Relaxed surfaces of KCrPO4F (Pna21)

Miller indices refer to the conventional cell with roughly a = 12.8 Å, b = 6.3 Å, c = 10.6 Å. A slab's termination, or an adsorbate's site, needn't be the most stable one. Unless it was free, the lattice is the bulk crystal's, which may come from another functional.

A (100) slab with CO added as an adsorbate (CCr8F8K8O33P8, net moment 24 μB), relaxed in r2SCAN with the first 54 atoms held:
66
Lattice="6.3342 0 0 0 10.5378 0 0 0 30.7347" pbc="T T F"
O 1.398 3.144 6.533
K 5.41 3.61 7.301
P 2.265 3.19 7.747
O 3.328 2.121 7.838
O 3.001 4.621 7.812
K 1.673 0.426 8.888
O 1.334 3.143 9.036
O 5.125 5.723 9.146
Cr 3.136 5.741 9.235
O 1.258 6.217 9.237
P 0.014 5.887 10.077
F 3.024 4.543 10.645
F 3.356 7.211 10.651
O 2.887 1.807 10.853
Cr 4.763 8.539 10.903
O 3.417 9.947 10.856
Cr 1.596 3.27 10.966
O 0.25 4.678 11.013
O 6.054 7.076 11.016
F 0.189 1.942 11.218
F 6.192 9.812 11.223
P 3.181 0.618 11.792
K 1.743 8.019 12.59
O 1.959 0.316 12.685
Cr 6.327 0.622 12.656
O 4.39 0.9 12.688
K 4.425 5.332 12.785
O 1.986 3.467 12.896
O 4.376 8.347 12.859
O 6.229 9.703 13.935
O 0.206 1.994 13.98
P 1.087 3.256 14.118
P 5.247 8.525 14.117
O 0.106 4.434 14.299
O 6.128 7.263 14.254
O 4.348 8.736 15.339
K 1.909 0.063 15.45
O 1.958 3.078 15.375
O 1.944 6.168 15.547
K 4.591 2.75 15.645
O 4.375 5.585 15.55
Cr 0.007 5.891 15.578
P 3.153 5.887 16.443
F 0.143 4.543 17.011
F 6.145 7.211 17.017
O 0.28 1.807 17.219
O 6.084 9.947 17.222
Cr 1.571 3.27 17.332
Cr 4.738 8.539 17.269
O 2.917 4.678 17.379
O 3.448 7.076 17.382
F 2.978 1.942 17.584
F 3.31 9.812 17.589
P 6.32 0.618 18.158
Cr 3.186 0.525 19.036
O 5.085 0.943 19.005
O 1.205 0.428 19.081
O 5.055 8.364 19.184
K 4.738 5.657 19.265
O 3.292 9.776 20.348
O 3.205 7.275 20.518
P 4.168 8.442 20.499
C 3.114 1.789 20.693
K 1 8.627 20.683
O 3.122 2.345 21.67
O 5.063 8.572 21.684

A (100) slab with CO added as an adsorbate (CCr8F8K8O33P8, net moment 24 μB), relaxed in r2SCAN with the first 54 atoms held:
66
Lattice="6.3342 0 0 0 10.5378 0 0 0 30.7347" pbc="T T F"
O 1.398 3.144 6.533
K 5.41 3.61 7.301
P 2.265 3.19 7.747
O 3.328 2.121 7.838
O 3.001 4.621 7.812
K 1.673 0.426 8.888
O 1.334 3.143 9.036
O 5.125 5.723 9.146
Cr 3.136 5.741 9.235
O 1.258 6.217 9.237
P 0.014 5.887 10.077
F 3.024 4.543 10.645
F 3.356 7.211 10.651
O 2.887 1.807 10.853
Cr 4.763 8.539 10.903
O 3.417 9.947 10.856
Cr 1.596 3.27 10.966
O 0.25 4.678 11.013
O 6.054 7.076 11.016
F 0.189 1.942 11.218
F 6.192 9.812 11.223
P 3.181 0.618 11.792
K 1.743 8.019 12.59
O 1.959 0.316 12.685
Cr 6.327 0.622 12.656
O 4.39 0.9 12.688
K 4.425 5.332 12.785
O 1.986 3.467 12.896
O 4.376 8.347 12.859
O 6.229 9.703 13.935
O 0.206 1.994 13.98
P 1.087 3.256 14.118
P 5.247 8.525 14.117
O 0.106 4.434 14.299
O 6.128 7.263 14.254
O 4.348 8.736 15.339
K 1.909 0.063 15.45
O 1.958 3.078 15.375
O 1.944 6.168 15.547
K 4.591 2.75 15.645
O 4.375 5.585 15.55
Cr 0.007 5.891 15.578
P 3.153 5.887 16.443
F 0.143 4.543 17.011
F 6.145 7.211 17.017
O 0.28 1.807 17.219
O 6.084 9.947 17.222
Cr 1.571 3.27 17.332
Cr 4.738 8.539 17.269
O 2.917 4.678 17.379
O 3.448 7.076 17.382
F 2.978 1.942 17.584
F 3.31 9.812 17.589
P 6.32 0.618 18.158
Cr 3.198 0.469 18.996
O 5.079 0.951 19.004
O 1.207 0.445 19.092
O 5.006 8.409 19.203
K 4.677 5.71 19.293
O 1.257 3.482 19.488
O 3.029 7.373 20.414
O 3.328 9.881 20.417
P 4.079 8.457 20.494
C 0.978 3.445 20.587
K 0.929 8.849 20.897
O 4.947 8.434 21.708
